Relaxed structures from a DFT study of the aqueous equilibrium [Ru(H2O)6]³⁺ + C6H15NO3 ⇌ [Ru(C6H15NO3)(H2O)3]³⁺ + 3 H2O; ligand, in any protonation state: triethanolamine

They can include metastable forms and fragments. Learned potentials proposed many of the starting structures.

A dissolved species (6 C, 21 H, 1 N, 6 O and 1 Ru atoms, charge +3, doublet), relaxed in B3LYP-D4 in a continuum of water:
35
pbc="F F F"
Ru 0.021 -0.083 1.199
N -0.442 0.224 -0.863
C -1.863 -0.276 -1.036
C -2.131 -1.472 -0.16
O -1.753 -1.041 1.182
C 0.388 -0.464 -1.916
C 1.87 -0.159 -2.006
O 2.591 -0.683 -0.875
C -0.398 1.715 -1.032
C -1.149 2.418 0.083
O -0.775 1.75 1.323
H -2.554 0.526 -0.76
H -2.038 -0.525 -2.092
H -1.529 -2.352 -0.425
H -3.198 -1.729 -0.155
H -0.05 -0.189 -2.888
H 0.247 -1.544 -1.777
H 2.228 -0.652 -2.921
H 2.071 0.919 -2.1
H -0.829 1.995 -2.005
H 0.655 2.016 -1.015
H -0.841 3.47 0.148
H -2.241 2.361 -0.017
O 0.945 -1.9 0.965
O 0.272 -0.234 3.316
O 1.874 0.802 1.134
H -1.931 -1.714 1.865
H 3.519 -0.835 -1.117
H -1.247 2.073 2.112
H 1.673 -1.853 0.299
H 1.313 -2.297 1.775
H 1.014 -0.796 3.602
H -0.51 -0.581 3.78
H 2.416 0.364 0.415
H 2.381 0.743 1.963

A dissolved species (6 C, 25 H, 1 N, 8 O and 1 Ru atoms, charge +3, doublet), relaxed in B3LYP-D4 in a continuum of water:
41
pbc="F F F"
Ru -1.039 2.068 -0.187
N 0.399 -1.642 0.331
C -1.036 -1.763 0.8
C -1.575 -0.434 1.306
O -1.905 0.418 0.228
C 1.343 -2.107 1.403
C 2.783 -1.642 1.183
O 3.577 -1.981 2.31
C 0.646 -2.31 -0.997
C -0.014 -1.595 -2.162
O 0.565 -0.307 -2.429
H -1.648 -2.121 -0.035
H -1.059 -2.522 1.592
H -0.853 0.032 1.999
H -2.494 -0.646 1.879
H 1.27 -3.202 1.456
H 0.973 -1.68 2.346
H 3.242 -2.144 0.321
H 2.801 -0.554 0.997
H 0.262 -3.337 -0.916
H 1.73 -2.354 -1.153
H -1.084 -1.427 -1.98
H 0.082 -2.237 -3.049
O -1.252 1.631 -2.22
O 0.861 1.207 -0.156
O -2.89 3.031 -0.246
O -0.165 3.917 -0.755
O -0.776 2.669 1.804
H 0.014 2.297 2.236
H -2.146 1.334 -2.461
H 1.152 0.888 -1.04
H -3.409 2.857 -1.052
H -0.232 4.154 -1.696
H 1.282 -0.391 -3.077
H 1.581 1.733 0.234
H -1.521 2.458 2.394
H 0.761 4.066 -0.497
H 3.289 -1.456 3.073
H -0.628 0.905 -2.491
H -3.48 2.82 0.5
H 0.595 -0.633 0.209

A dissolved species (6 C, 25 H, 1 N, 8 O and 1 Ru atoms, charge +3, doublet), relaxed in B3LYP-D4 in a continuum of water:
41
pbc="F F F"
Ru -0.539 -2.288 0.461
N 0.78 1.371 -0.641
C 1.234 2.391 0.392
C 0.367 2.399 1.634
O 0.54 1.176 2.366
C 0.196 1.997 -1.884
C -1.216 2.476 -1.619
O -1.976 1.349 -1.166
C 1.803 0.321 -0.977
C 2.12 -0.564 0.22
O 0.922 -0.936 0.92
H 2.28 2.175 0.642
H 1.194 3.381 -0.077
H -0.694 2.531 1.369
H 0.682 3.252 2.255
H 0.187 1.219 -2.657
H 0.85 2.817 -2.204
H -1.626 2.877 -2.56
H -1.239 3.273 -0.86
H 1.372 -0.277 -1.787
H 2.709 0.823 -1.342
H 2.77 -0.062 0.949
H 2.621 -1.474 -0.131
O -1.21 -1.251 -1.251
O -1.895 -1.167 1.613
O 0.02 -3.385 1.936
O -2.063 -3.633 0.041
O 0.715 -3.466 -0.748
H -2.026 -4.031 -0.847
H -0.333 -3.075 2.787
H 1.242 -2.969 -1.397
H -1.641 -0.233 1.724
H -0.686 -1.326 -2.064
H -0.103 1.136 3.091
H -2.808 1.641 -0.764
H -0.012 0.855 -0.23
H -1.575 -0.33 -1.217
H 0.689 -0.219 1.588
H -2.047 -1.506 2.513
H 1.358 -3.978 -0.226
H -2.966 -3.287 0.153

A dissolved species (6 C, 23 H, 1 N, 7 O and 1 Ru atoms, charge +3, doublet), relaxed in B3LYP-D4 in a continuum of water:
38
pbc="F F F"
Ru 0.488 0.5 -1.17
N -0.078 -0.396 0.729
C -0.978 -1.604 0.589
C -2.43 -1.385 0.2
O -2.562 -0.918 -1.156
C 1.246 -0.883 1.266
C 2.091 -1.518 0.188
O 2.212 -0.496 -0.844
C -0.754 0.571 1.687
C 0.077 1.251 2.762
O 1.074 2.138 2.234
H -0.999 -2.09 1.577
H -0.507 -2.307 -0.107
H -2.942 -0.683 0.873
H -2.921 -2.366 0.29
H 1.799 -0.022 1.652
H 1.082 -1.595 2.088
H 1.65 -2.419 -0.259
H 3.095 -1.743 0.571
H -1.288 1.316 1.085
H -1.507 0.007 2.254
H 0.56 0.515 3.421
H -0.637 1.827 3.368
O 1.195 1.371 -2.983
O 1.149 2.173 -0.281
O -0.192 -1.115 -2.247
O -1.333 1.404 -1.471
H 1.181 2.261 0.735
H 2.003 0.951 -3.327
H -1.442 1.839 -2.335
H -1.161 -1.281 -2.095
H -3.457 -1.098 -1.486
H 0.555 1.343 -3.716
H 2.762 -0.773 -1.6
H 1.925 2.599 -0.683
H -0.054 -1.027 -3.207
H 1.153 2.934 2.783
H -2.056 0.723 -1.387

A dissolved species (6 C, 23 H, 1 N, 7 O and 1 Ru atoms, charge +3, doublet), relaxed in B3LYP-D4 in a continuum of water:
38
pbc="F F F"
Ru 0.495 0.497 -1.167
N -0.079 -0.396 0.73
C -0.98 -1.603 0.588
C -2.43 -1.384 0.191
O -2.557 -0.922 -1.167
C 1.242 -0.883 1.274
C 2.092 -1.519 0.201
O 2.218 -0.497 -0.831
C -0.759 0.574 1.683
C 0.069 1.254 2.76
O 1.072 2.139 2.238
H -1.006 -2.087 1.577
H -0.506 -2.308 -0.104
H -2.944 -0.679 0.86
H -2.922 -2.364 0.283
H 1.793 -0.022 1.662
H 1.074 -1.595 2.095
H 1.653 -2.42 -0.248
H 3.094 -1.743 0.588
H -1.288 1.32 1.077
H -1.515 0.012 2.247
H 0.548 0.518 3.423
H -0.646 1.833 3.363
O 1.217 1.361 -2.977
O 1.148 2.173 -0.277
O -0.176 -1.121 -2.246
O -1.326 1.399 -1.477
H 1.179 2.259 0.74
H 1.975 0.886 -3.361
H -1.431 1.842 -2.337
H -1.146 -1.288 -2.101
H -3.452 -1.102 -1.498
H 0.554 1.411 -3.689
H 2.771 -0.775 -1.585
H 1.925 2.599 -0.677
H -0.031 -1.034 -3.205
H 1.126 2.948 2.769
H -2.05 0.717 -1.401

A dissolved species with 12 outer waters (6 C, 45 H, 1 N, 18 O and 1 Ru atoms, charge +3, doublet), relaxed in B3LYP-D4 in a continuum of water:
71
pbc="F F F"
Ru -0.187 -0.098 -0.706
N -0.829 0.292 -2.71
C -2.277 -0.147 -2.765
C -2.514 -1.339 -1.87
O -2.001 -0.951 -0.577
C -0.129 -0.386 -3.854
C 1.36 -0.163 -4.042
O 2.135 -0.792 -3.016
C -0.738 1.784 -2.821
C -1.338 2.459 -1.598
O -0.868 1.757 -0.427
H -2.908 0.68 -2.423
H -2.554 -0.375 -3.803
H -1.984 -2.24 -2.212
H -3.587 -1.554 -1.78
H -0.623 -0.041 -4.777
H -0.323 -1.462 -3.754
H 1.613 -0.611 -5.015
H 1.612 0.908 -4.095
H -1.253 2.127 -3.733
H 0.323 2.043 -2.902
H -1.001 3.504 -1.547
H -2.437 2.444 -1.597
O 0.603 -1.964 -1.099
O 0.238 -0.362 1.357
O 1.703 0.673 -0.899
H -2.2 -1.598 0.187
H 3.048 -0.989 -3.354
H -1.351 2.023 0.458
H 1.262 -1.888 -1.828
H 1.047 -2.364 -0.294
H 0.71 -1.234 1.484
H -0.585 -0.384 1.92
H 2.122 0.236 -1.691
H 2.33 0.558 -0.115
O 3.416 0.527 1.089
H 2.943 0.934 1.845
H 3.643 -0.381 1.388
O -1.908 -0.153 2.938
H -1.394 -0.006 3.77
H -2.095 0.747 2.581
O -1.98 2.348 1.746
H -1.331 2.925 2.218
H -2.804 2.883 1.614
O -0.464 -4.215 2.375
H -1.203 -3.644 2.062
H -0.629 -5.083 1.975
O -2.435 -2.394 1.508
H -2.368 -1.645 2.154
H -3.342 -2.731 1.579
O 0.054 3.788 2.901
H -0.099 4.192 3.771
H 0.367 4.515 2.339
O 4.581 -1.322 -3.984
H 4.866 -2.238 -3.833
H 5.277 -0.779 -3.582
O 4.036 -2.097 1.967
H 4.299 -2.131 2.9
H 4.759 -2.534 1.488
O 1.533 1.401 3.034
H 1.122 2.289 2.955
H 1.045 0.841 2.389
O -4.235 3.799 1.343
H -4.265 4.183 0.452
H -5.043 3.265 1.406
O -0.21 0.44 5.012
H 0.512 0.764 4.424
H 0.171 -0.31 5.493
O 1.46 -2.688 1.256
H 2.382 -2.668 1.599
H 0.918 -3.369 1.727

A dissolved species with 12 outer waters (6 C, 49 H, 1 N, 20 O and 1 Ru atoms, charge +3, doublet), relaxed in B3LYP-D4 in a continuum of water:
77
pbc="F F F"
Ru -0.267 -1.249 0.344
N 1.126 2.254 -0.776
C 1.47 3.259 0.307
C 0.421 3.308 1.406
O 0.282 2.041 2.058
C 0.641 2.886 -2.059
C -0.771 3.416 -1.898
O -1.583 2.366 -1.384
C 2.193 1.229 -1.044
C 2.499 0.361 0.173
O 1.313 -0.025 0.883
H 2.448 2.988 0.719
H 1.558 4.245 -0.166
H -0.557 3.607 1.001
H 0.739 4.069 2.133
H 0.659 2.096 -2.819
H 1.346 3.677 -2.34
H -1.118 3.744 -2.891
H -0.8 4.287 -1.223
H 1.816 0.614 -1.866
H 3.1 1.754 -1.373
H 3.146 0.877 0.895
H 3.01 -0.547 -0.168
O -0.67 -0.121 -1.339
O -1.527 0.04 1.471
O 0.088 -2.388 1.904
O -1.867 -2.404 -0.178
O 0.924 -2.549 -0.789
H -1.822 -2.697 -1.139
H -0.562 -2.231 2.615
H 1.586 -2.175 -1.425
H -1.067 0.894 1.653
H -0.4 -0.422 -2.25
H 0.386 2.144 3.052
H -2.536 2.643 -1.314
H 0.313 1.715 -0.45
H -1.192 0.72 -1.386
H 1.013 0.731 1.473
H -1.697 -0.356 2.374
H 1.388 -3.216 -0.22
H -2.729 -1.9 -0.059
O -1.762 -3.063 -2.742
H -1.09 -2.47 -3.149
H -1.436 -3.963 -2.895
O -4.846 0.338 -2.079
H -4.332 0.085 -2.864
H -5.767 0.131 -2.304
O 0.071 -1.171 -3.641
H 0.008 -0.695 -4.482
H 1.03 -1.364 -3.489
O 0.436 -0.378 5.235
H 1.131 -0.805 4.663
H 0.596 -0.694 6.137
O -4.193 2.913 -1.284
H -4.529 3.048 -0.385
H -4.524 2.025 -1.554
O -3.939 -0.841 0.274
H -3.328 -0.195 0.676
H -4.257 -0.425 -0.559
O 2.147 -1.513 3.473
H 1.46 -1.823 2.828
H 2.618 -0.808 3.002
O 2.561 -1.788 -2.782
H 3.246 -1.108 -2.696
H 3.013 -2.594 -3.144
O -1.728 -1.202 3.797
H -1.04 -0.896 4.44
H -2.543 -1.343 4.301
O 3.769 -4.014 -3.758
H 3.296 -4.403 -4.512
H 3.817 -4.731 -3.105
O 1.731 -4.305 1.076
H 1.114 -3.721 1.59
H 2.603 -4.166 1.475
O 0.5 2.273 4.657
H 1.349 2.65 4.934
H 0.518 1.33 4.963
